Relaxed crystal structures

PdPt2Sb2 (R-3m), relaxed in r2SCAN:
{"group": "R-3m", "cell": {"a": 4.031, "c": 21.258}, "sites": [["Pd", "3a", 0, 0, 0], ["Pt", "6c", 0, 0, 0.1312], ["Sb", "6c", 0, 0, 0.4079]]}

Ca2PdCu2 (Immm), relaxed in r2SCAN:
{"group": "Immm", "cell": {"a": 4.531, "b": 5.016, "c": 8.817}, "sites": [["Ca", "4i", 0, 0, 0.3076], ["Pd", "2b", 0, 0.5, 0.5], ["Cu", "4g", 0, 0.2536, 0]]}

PdAu2Pb2 (C2/c), relaxed in r2SCAN:
{"group": "C2/c", "cell": {"a": 9.47, "b": 6.6, "c": 7.397, "beta": 111.65}, "sites": [["Pd", "4e", 0, 0.248, 0.25], ["Au", "8f", 0.1007, 0.3714, 0.9508], ["Pb", "8f", 0.1686, 0.0851, 0.6508]]}

PdAu2Pb2 (R-3m), relaxed in r2SCAN:
{"group": "R-3m", "cell": {"a": 4.335, "c": 20.886}, "sites": [["Pd", "3a", 0, 0, 0], ["Au", "6c", 0, 0, 0.1362], ["Pb", "6c", 0, 0, 0.4009]]}

Zr2Ni2Pd (Immm), relaxed in r2SCAN:
{"group": "Immm", "cell": {"a": 3.988, "b": 5.645, "c": 7.147}, "sites": [["Zr", "4i", 0, 0, 0.2813], ["Pd", "2b", 0, 0.5, 0.5], ["Ni", "4g", 0, 0.2991, 0]]}

Y2PdSb2 (R3m), relaxed in r2SCAN:
{"group": "R3m", "cell": {"a": 4.552, "c": 22.195}, "sites": [["Y", "3a", 0, 0, 0.7454], ["Y", "3a", 0, 0, 0.2575], ["Pd", "3a", 0, 0, 0.1301], ["Sb", "3a", 0, 0, 0.0005], ["Sb", "3a", 0, 0, 0.5038]]}
